Relaxed structures from a DFT study of the reaction H2O(g) → OH* + H* (dissociative adsorption) at the two atoms of one dimer (bare Si and bare Si) on otherwise Cl-covered Si(001)-2×1

They can include metastable forms, forms that only their symmetry keeps from distorting, and reference structures, such as a clean host or a free molecule. Many lattices were held, and may come from another functional. Learned potentials proposed many of the starting structures, and made any amorphous part.

A slab (14 Cl, 34 H, 1 O and 112 Si atoms), relaxed in r2SCAN+rVV10 with the first 64 atoms held:
161
Lattice="15.3748 0 0 0 15.3748 0 0 0 25" pbc="T T F"
H 1.922 0.789 6
H 5.766 0.789 6
H 9.609 0.789 6
H 13.453 0.789 6
H 1.922 3.055 6
H 5.766 3.055 6
H 9.609 3.055 6
H 13.453 3.055 6
H 1.922 4.633 6
H 5.766 4.633 6
H 9.609 4.633 6
H 13.453 4.633 6
H 1.922 6.899 6
H 5.766 6.899 6
H 9.609 6.899 6
H 13.453 6.899 6
H 1.922 8.476 6
H 5.766 8.476 6
H 9.609 8.476 6
H 13.453 8.476 6
H 1.922 10.742 6
H 5.766 10.742 6
H 9.609 10.742 6
H 13.453 10.742 6
H 1.922 12.32 6
H 5.766 12.32 6
H 9.609 12.32 6
H 13.453 12.32 6
H 1.922 14.586 6
H 5.766 14.586 6
H 9.609 14.586 6
H 13.453 14.586 6
Si 1.922 1.922 6.968
Si 5.766 1.922 6.968
Si 9.609 1.922 6.968
Si 13.453 1.922 6.968
Si 1.922 5.766 6.968
Si 5.766 5.766 6.968
Si 9.609 5.766 6.968
Si 13.453 5.766 6.968
Si 1.922 9.609 6.968
Si 5.766 9.609 6.968
Si 9.609 9.609 6.968
Si 13.453 9.609 6.968
Si 1.922 13.453 6.968
Si 5.766 13.453 6.968
Si 9.609 13.453 6.968
Si 13.453 13.453 6.968
Si 0 1.922 8.327
Si 3.844 1.922 8.327
Si 7.687 1.922 8.327
Si 11.531 1.922 8.327
Si 0 5.766 8.327
Si 3.844 5.766 8.327
Si 7.687 5.766 8.327
Si 11.531 5.766 8.327
Si 0 9.609 8.327
Si 3.844 9.609 8.327
Si 7.687 9.609 8.327
Si 11.531 9.609 8.327
Si 0 13.453 8.327
Si 3.844 13.453 8.327
Si 7.687 13.453 8.327
Si 11.531 13.453 8.327
Si 3.876 0 9.684
Si 7.659 0 9.685
Si 11.556 0.001 9.687
Si 15.342 0 9.681
Si 3.872 3.842 9.68
Si 7.656 3.841 9.677
Si 11.568 3.839 9.676
Si 15.338 3.845 9.685
Si 3.873 7.689 9.68
Si 7.665 7.688 9.68
Si 11.571 7.69 9.678
Si 15.342 7.688 9.682
Si 3.875 11.53 9.685
Si 7.655 11.533 9.681
Si 11.557 11.531 9.685
Si 15.336 11.529 9.686
Si 9.614 3.834 10.941
Si 1.921 -0.001 10.958
Si 9.604 0.001 10.976
Si 1.919 3.844 10.958
Si 1.921 7.688 10.957
Si 9.621 7.698 10.951
Si 1.919 11.529 10.958
Si 9.602 11.53 10.961
Si 13.451 0 11.115
Si 5.765 3.839 11.108
Si 13.447 3.855 11.125
Si 5.768 7.694 11.104
Si 13.457 7.689 11.12
Si 5.769 11.528 11.12
Si 13.444 11.52 11.126
Si 5.769 15.372 11.12
Si 9.675 5.759 12.237
Si 1.918 1.921 12.277
Si 9.607 1.933 12.292
Si 1.921 5.766 12.278
Si 1.918 9.608 12.28
Si 9.636 9.611 12.286
Si 9.608 13.448 12.289
Si 1.92 13.451 12.279
Si 5.763 1.924 12.515
Si 13.449 1.925 12.509
Si 5.761 5.769 12.487
Si 13.429 5.777 12.529
Si 5.777 9.602 12.518
Si 13.424 9.6 12.531
Si 5.769 13.449 12.519
Si 13.45 13.452 12.508
Si 7.816 5.765 13.657
Si 0.09 1.922 13.758
Si 3.746 1.919 13.759
Si 7.772 1.925 13.783
Si 11.441 1.932 13.769
Si 0.087 5.77 13.754
Si 3.755 5.765 13.755
Si 11.422 5.872 13.799
Si 11.417 9.515 13.803
Si 0.084 9.606 13.757
Si 3.753 9.609 13.755
Si 7.798 9.596 13.771
Si 7.781 13.442 13.78
Si 11.441 13.446 13.766
Si 0.09 13.45 13.758
Si 3.749 13.453 13.759
Si 8.649 7.646 14.786
Si 8.442 3.888 14.902
Si 10.857 3.889 14.946
Si 0.706 -0.001 14.968
Si 10.824 0.001 14.972
Si 0.707 3.848 14.965
Si 3.127 3.844 14.963
Si 0.711 7.688 14.971
Si 3.131 7.687 14.964
Si 0.71 11.527 14.969
Si 3.129 11.529 14.966
Si 8.439 11.513 14.971
Si 10.858 11.496 14.953
Si 3.124 15.373 14.972
Si 8.406 15.373 14.98
Si 10.976 7.69 15.275
O 7.845 7.388 16.508
H 7.724 6.427 16.717
Cl 3.825 0 16.909
Cl 7.703 0.022 16.919
Cl 11.52 0.008 16.91
Cl 0.003 3.842 16.9
Cl 3.84 3.84 16.9
Cl 11.479 3.89 16.915
Cl 7.697 4.194 16.862
Cl 0.007 7.685 16.907
Cl 3.864 7.682 16.898
Cl 7.751 11.43 16.924
Cl 0.017 11.533 16.908
Cl 3.842 11.529 16.9
Cl 11.535 11.513 16.905
Cl 15.373 15.371 16.902
H 8.39 7.773 17.217

A slab (14 Cl, 34 H, 1 O and 112 Si atoms), relaxed in r2SCAN+rVV10 with the first 64 atoms held:
161
Lattice="15.3748 0 0 0 15.3748 0 0 0 25" pbc="T T F"
H 1.922 0.789 6
H 5.766 0.789 6
H 9.609 0.789 6
H 13.453 0.789 6
H 1.922 3.055 6
H 5.766 3.055 6
H 9.609 3.055 6
H 13.453 3.055 6
H 1.922 4.633 6
H 5.766 4.633 6
H 9.609 4.633 6
H 13.453 4.633 6
H 1.922 6.899 6
H 5.766 6.899 6
H 9.609 6.899 6
H 13.453 6.899 6
H 1.922 8.476 6
H 5.766 8.476 6
H 9.609 8.476 6
H 13.453 8.476 6
H 1.922 10.742 6
H 5.766 10.742 6
H 9.609 10.742 6
H 13.453 10.742 6
H 1.922 12.32 6
H 5.766 12.32 6
H 9.609 12.32 6
H 13.453 12.32 6
H 1.922 14.586 6
H 5.766 14.586 6
H 9.609 14.586 6
H 13.453 14.586 6
Si 1.922 1.922 6.968
Si 5.766 1.922 6.968
Si 9.609 1.922 6.968
Si 13.453 1.922 6.968
Si 1.922 5.766 6.968
Si 5.766 5.766 6.968
Si 9.609 5.766 6.968
Si 13.453 5.766 6.968
Si 1.922 9.609 6.968
Si 5.766 9.609 6.968
Si 9.609 9.609 6.968
Si 13.453 9.609 6.968
Si 1.922 13.453 6.968
Si 5.766 13.453 6.968
Si 9.609 13.453 6.968
Si 13.453 13.453 6.968
Si 0 1.922 8.327
Si 3.844 1.922 8.327
Si 7.687 1.922 8.327
Si 11.531 1.922 8.327
Si 0 5.766 8.327
Si 3.844 5.766 8.327
Si 7.687 5.766 8.327
Si 11.531 5.766 8.327
Si 0 9.609 8.327
Si 3.844 9.609 8.327
Si 7.687 9.609 8.327
Si 11.531 9.609 8.327
Si 0 13.453 8.327
Si 3.844 13.453 8.327
Si 7.687 13.453 8.327
Si 11.531 13.453 8.327
Si 3.874 0 9.682
Si 7.657 0 9.684
Si 11.558 0.001 9.684
Si 15.342 0 9.682
Si 3.874 3.843 9.681
Si 7.656 3.843 9.681
Si 11.562 3.842 9.68
Si 15.342 3.844 9.682
Si 3.875 7.688 9.68
Si 7.657 7.688 9.681
Si 11.564 7.689 9.679
Si 15.344 7.687 9.682
Si 3.875 11.531 9.683
Si 7.656 11.532 9.683
Si 11.558 11.53 9.684
Si 15.341 11.531 9.683
Si 1.921 -0.001 10.958
Si 9.607 0.001 10.968
Si 1.921 3.843 10.958
Si 9.61 3.842 10.956
Si 1.923 7.687 10.957
Si 9.612 7.692 10.953
Si 1.921 11.531 10.958
Si 9.605 11.528 10.966
Si 5.765 -0.001 11.117
Si 13.449 -0.001 11.116
Si 5.764 3.842 11.113
Si 13.451 3.845 11.116
Si 5.765 7.69 11.113
Si 13.453 7.688 11.115
Si 5.767 11.528 11.118
Si 13.449 11.528 11.118
Si 1.92 1.921 12.277
Si 9.605 1.927 12.289
Si 1.924 5.765 12.277
Si 9.624 5.767 12.263
Si 1.922 9.609 12.277
Si 9.607 9.605 12.286
Si 1.92 13.452 12.278
Si 9.607 13.451 12.286
Si 5.763 1.922 12.513
Si 13.448 1.922 12.511
Si 5.767 5.765 12.502
Si 13.45 5.768 12.512
Si 5.773 9.607 12.517
Si 13.445 9.606 12.516
Si 5.764 13.452 12.513
Si 13.448 13.451 12.512
Si 7.793 5.781 13.726
Si 0.09 1.922 13.756
Si 3.747 1.921 13.761
Si 7.772 1.922 13.773
Si 11.437 1.923 13.769
Si 0.094 5.767 13.755
Si 3.754 5.765 13.757
Si 11.435 5.784 13.76
Si 0.092 9.608 13.755
Si 3.752 9.611 13.756
Si 7.785 9.588 13.777
Si 11.429 9.591 13.769
Si 7.776 13.449 13.766
Si 11.436 13.448 13.768
Si 0.089 13.453 13.756
Si 3.747 13.453 13.761
Si 8.4 3.868 14.941
Si 0.705 0 14.968
Si 3.124 -0.001 14.972
Si 0.708 3.845 14.966
Si 3.127 3.845 14.969
Si 10.818 3.857 14.962
Si 0.715 7.688 14.968
Si 3.136 7.688 14.967
Si 8.388 7.67 15.016
Si 10.813 7.683 15.005
Si 0.708 11.53 14.967
Si 3.126 11.53 14.97
Si 8.394 11.522 14.972
Si 10.814 11.519 14.97
Si 8.396 15.372 14.977
Si 10.815 15.373 14.976
H 11.36 7.677 16.39
O 7.729 7.694 16.524
Cl 3.822 0 16.908
Cl 7.696 0.009 16.913
Cl 11.514 0 16.911
Cl 15.369 0.002 16.899
Cl 3.826 3.843 16.906
Cl 15.37 3.843 16.897
Cl 11.49 3.904 16.912
Cl 7.693 3.999 16.891
Cl 3.861 7.689 16.894
Cl 15.373 7.689 16.9
Cl 3.825 11.529 16.906
Cl 7.694 11.51 16.907
Cl 11.508 11.487 16.911
Cl 15.371 11.533 16.898
H 7.634 6.851 16.983

A slab (14 Cl, 34 H, 1 O and 112 Si atoms), relaxed in r2SCAN+rVV10 with the first 64 atoms held:
161
Lattice="15.3748 0 0 0 15.3748 0 0 0 25" pbc="T T F"
H 1.922 0.789 6
H 5.766 0.789 6
H 9.609 0.789 6
H 13.453 0.789 6
H 1.922 3.055 6
H 5.766 3.055 6
H 9.609 3.055 6
H 13.453 3.055 6
H 1.922 4.633 6
H 5.766 4.633 6
H 9.609 4.633 6
H 13.453 4.633 6
H 1.922 6.899 6
H 5.766 6.899 6
H 9.609 6.899 6
H 13.453 6.899 6
H 1.922 8.476 6
H 5.766 8.476 6
H 9.609 8.476 6
H 13.453 8.476 6
H 1.922 10.742 6
H 5.766 10.742 6
H 9.609 10.742 6
H 13.453 10.742 6
H 1.922 12.32 6
H 5.766 12.32 6
H 9.609 12.32 6
H 13.453 12.32 6
H 1.922 14.586 6
H 5.766 14.586 6
H 9.609 14.586 6
H 13.453 14.586 6
Si 1.922 1.922 6.968
Si 5.766 1.922 6.968
Si 9.609 1.922 6.968
Si 13.453 1.922 6.968
Si 1.922 5.766 6.968
Si 5.766 5.766 6.968
Si 9.609 5.766 6.968
Si 13.453 5.766 6.968
Si 1.922 9.609 6.968
Si 5.766 9.609 6.968
Si 9.609 9.609 6.968
Si 13.453 9.609 6.968
Si 1.922 13.453 6.968
Si 5.766 13.453 6.968
Si 9.609 13.453 6.968
Si 13.453 13.453 6.968
Si 0 1.922 8.327
Si 3.844 1.922 8.327
Si 7.687 1.922 8.327
Si 11.531 1.922 8.327
Si 0 5.766 8.327
Si 3.844 5.766 8.327
Si 7.687 5.766 8.327
Si 11.531 5.766 8.327
Si 0 9.609 8.327
Si 3.844 9.609 8.327
Si 7.687 9.609 8.327
Si 11.531 9.609 8.327
Si 0 13.453 8.327
Si 3.844 13.453 8.327
Si 7.687 13.453 8.327
Si 11.531 13.453 8.327
Si 3.877 0 9.682
Si 7.661 0.002 9.687
Si 11.558 0 9.684
Si 15.343 0 9.685
Si 3.884 3.846 9.687
Si 7.646 3.84 9.68
Si 11.556 3.839 9.673
Si 15.348 3.842 9.678
Si 3.882 7.688 9.683
Si 7.646 7.691 9.68
Si 11.551 7.688 9.677
Si 15.347 7.689 9.677
Si 3.89 11.528 9.69
Si 7.659 11.529 9.691
Si 11.558 11.533 9.678
Si 15.346 11.531 9.683
Si 9.601 3.831 10.942
Si 1.923 0 10.959
Si 9.613 0.001 10.976
Si 1.927 3.842 10.955
Si 1.926 7.689 10.952
Si 9.598 7.697 10.951
Si 1.93 11.533 10.955
Si 9.615 11.527 10.967
Si 13.448 -0.001 11.118
Si 13.449 3.831 11.096
Si 5.769 3.861 11.14
Si 5.763 7.689 11.131
Si 13.449 7.693 11.094
Si 5.776 11.509 11.145
Si 13.446 11.538 11.107
Si 5.767 15.373 11.118
Si 9.54 5.758 12.233
Si 1.925 1.923 12.278
Si 9.612 1.931 12.294
Si 1.929 5.767 12.272
Si 1.937 9.609 12.272
Si 9.583 9.606 12.293
Si 9.608 13.448 12.289
Si 1.925 13.452 12.28
Si 5.768 1.923 12.513
Si 13.448 1.924 12.513
Si 13.443 5.761 12.463
Si 13.436 9.611 12.492
Si 5.77 13.45 12.515
Si 13.445 13.452 12.515
Si 5.788 5.786 12.553
Si 5.802 9.585 12.564
Si 11.4 5.767 13.644
Si 0.074 5.748 13.717
Si 0.083 9.628 13.716
Si 0.091 1.92 13.753
Si 3.751 1.922 13.763
Si 7.778 1.93 13.769
Si 11.445 1.93 13.789
Si 3.742 5.78 13.777
Si 7.81 5.878 13.811
Si 7.824 9.491 13.837
Si 3.748 9.594 13.779
Si 11.433 9.607 13.763
Si 7.78 13.438 13.772
Si 11.436 13.449 13.777
Si 0.09 13.453 13.755
Si 3.752 13.452 13.763
Si 10.639 7.656 14.814
Si 8.364 3.887 14.944
Si 10.781 3.898 14.907
Si 0.633 7.688 14.905
Si 0.708 -0.001 14.967
Si 3.127 -0.001 14.973
Si 10.808 0 14.984
Si 0.707 3.846 14.956
Si 3.125 3.846 14.97
Si 3.066 7.687 15.005
Si 0.711 11.529 14.96
Si 3.128 11.527 14.971
Si 8.374 11.489 14.965
Si 10.795 11.521 14.973
Si 8.389 15.373 14.974
Si 8.296 7.671 15.321
H 12.547 7.684 16.441
O 11.592 7.454 16.463
H 11.534 6.526 16.791
Cl 15.004 7.694 16.759
Cl 3.822 0 16.91
Cl 7.69 0.004 16.91
Cl 11.5 0.022 16.927
Cl 15.365 0.002 16.898
Cl 3.81 3.838 16.911
Cl 7.722 3.876 16.907
Cl 15.367 3.872 16.892
Cl 11.505 4.208 16.868
Cl 0.002 11.502 16.895
Cl 3.81 11.534 16.913
Cl 7.698 11.515 16.915
Cl 11.514 11.458 16.911
Cl 3.704 7.684 16.962

A slab (14 Cl, 34 H, 1 O and 112 Si atoms), relaxed in r2SCAN+rVV10 with the first 64 atoms held:
161
Lattice="15.3748 0 0 0 15.3748 0 0 0 25" pbc="T T F"
H 1.922 0.789 6
H 5.766 0.789 6
H 9.609 0.789 6
H 13.453 0.789 6
H 1.922 3.055 6
H 5.766 3.055 6
H 9.609 3.055 6
H 13.453 3.055 6
H 1.922 4.633 6
H 5.766 4.633 6
H 9.609 4.633 6
H 13.453 4.633 6
H 1.922 6.899 6
H 5.766 6.899 6
H 9.609 6.899 6
H 13.453 6.899 6
H 1.922 8.476 6
H 5.766 8.476 6
H 9.609 8.476 6
H 13.453 8.476 6
H 1.922 10.742 6
H 5.766 10.742 6
H 9.609 10.742 6
H 13.453 10.742 6
H 1.922 12.32 6
H 5.766 12.32 6
H 9.609 12.32 6
H 13.453 12.32 6
H 1.922 14.586 6
H 5.766 14.586 6
H 9.609 14.586 6
H 13.453 14.586 6
Si 1.922 1.922 6.968
Si 5.766 1.922 6.968
Si 9.609 1.922 6.968
Si 13.453 1.922 6.968
Si 1.922 5.766 6.968
Si 5.766 5.766 6.968
Si 9.609 5.766 6.968
Si 13.453 5.766 6.968
Si 1.922 9.609 6.968
Si 5.766 9.609 6.968
Si 9.609 9.609 6.968
Si 13.453 9.609 6.968
Si 1.922 13.453 6.968
Si 5.766 13.453 6.968
Si 9.609 13.453 6.968
Si 13.453 13.453 6.968
Si 0 1.922 8.327
Si 3.844 1.922 8.327
Si 7.687 1.922 8.327
Si 11.531 1.922 8.327
Si 0 5.766 8.327
Si 3.844 5.766 8.327
Si 7.687 5.766 8.327
Si 11.531 5.766 8.327
Si 0 9.609 8.327
Si 3.844 9.609 8.327
Si 7.687 9.609 8.327
Si 11.531 9.609 8.327
Si 0 13.453 8.327
Si 3.844 13.453 8.327
Si 7.687 13.453 8.327
Si 11.531 13.453 8.327
Si 3.876 0 9.685
Si 7.658 0 9.686
Si 11.555 -0.001 9.688
Si 15.342 0 9.682
Si 3.874 3.844 9.685
Si 7.654 3.842 9.68
Si 11.558 3.843 9.685
Si 15.335 3.846 9.686
Si 3.873 7.686 9.679
Si 7.665 7.687 9.68
Si 11.572 7.684 9.677
Si 15.342 7.687 9.682
Si 3.871 11.533 9.68
Si 7.656 11.534 9.677
Si 11.568 11.536 9.676
Si 15.337 11.529 9.686
Si 9.621 7.677 10.949
Si 9.614 11.541 10.941
Si 1.92 0.001 10.959
Si 1.917 3.844 10.957
Si 9.602 3.843 10.959
Si 1.922 7.686 10.956
Si 1.919 11.531 10.957
Si 9.603 15.373 10.979
Si 5.769 0.002 11.122
Si 13.45 0 11.116
Si 5.768 3.845 11.118
Si 13.443 3.855 11.128
Si 5.767 7.681 11.103
Si 13.457 7.685 11.12
Si 5.765 11.536 11.107
Si 13.446 11.519 11.127
Si 9.676 9.615 12.235
Si 1.919 1.923 12.28
Si 9.606 1.928 12.291
Si 1.917 5.765 12.278
Si 9.637 5.763 12.282
Si 1.921 9.608 12.277
Si 9.604 13.44 12.295
Si 1.917 13.453 12.278
Si 5.768 1.926 12.52
Si 13.448 1.923 12.51
Si 5.774 5.771 12.514
Si 13.422 5.777 12.534
Si 5.761 9.606 12.484
Si 13.428 9.596 12.531
Si 5.764 13.449 12.518
Si 13.448 13.45 12.509
Si 7.816 9.606 13.653
Si 0.088 1.923 13.76
Si 3.748 1.923 13.761
Si 7.779 1.931 13.784
Si 11.44 1.931 13.768
Si 0.084 5.769 13.756
Si 3.752 5.763 13.753
Si 7.797 5.777 13.76
Si 11.413 5.865 13.805
Si 11.419 9.502 13.799
Si 0.088 9.604 13.754
Si 3.756 9.611 13.753
Si 7.77 13.445 13.79
Si 11.44 13.443 13.77
Si 0.089 13.452 13.759
Si 3.745 13.455 13.76
Si 8.639 7.722 14.785
Si 8.442 11.478 14.906
Si 10.858 11.485 14.946
Si 0.706 0 14.97
Si 3.124 0.001 14.971
Si 8.405 0.001 14.984
Si 10.824 0 14.973
Si 0.706 3.848 14.968
Si 3.125 3.846 14.969
Si 8.437 3.866 14.967
Si 10.856 3.882 14.954
Si 0.715 7.687 14.97
Si 3.136 7.687 14.959
Si 0.706 11.526 14.966
Si 3.126 11.53 14.965
Si 10.967 7.687 15.28
O 7.77 7.96 16.471
H 7.708 8.914 16.728
Cl 3.827 0.002 16.908
Cl 11.52 -0.001 16.911
Cl 0.013 3.843 16.907
Cl 3.829 3.851 16.906
Cl 11.524 3.873 16.908
Cl 7.748 3.979 16.922
Cl 0.007 7.689 16.904
Cl 3.89 7.691 16.887
Cl 7.705 11.15 16.866
Cl 0.002 11.528 16.901
Cl 3.839 11.53 16.902
Cl 11.488 11.488 16.913
Cl 0.007 15.372 16.906
Cl 7.71 15.355 16.926
H 8.184 7.471 17.203
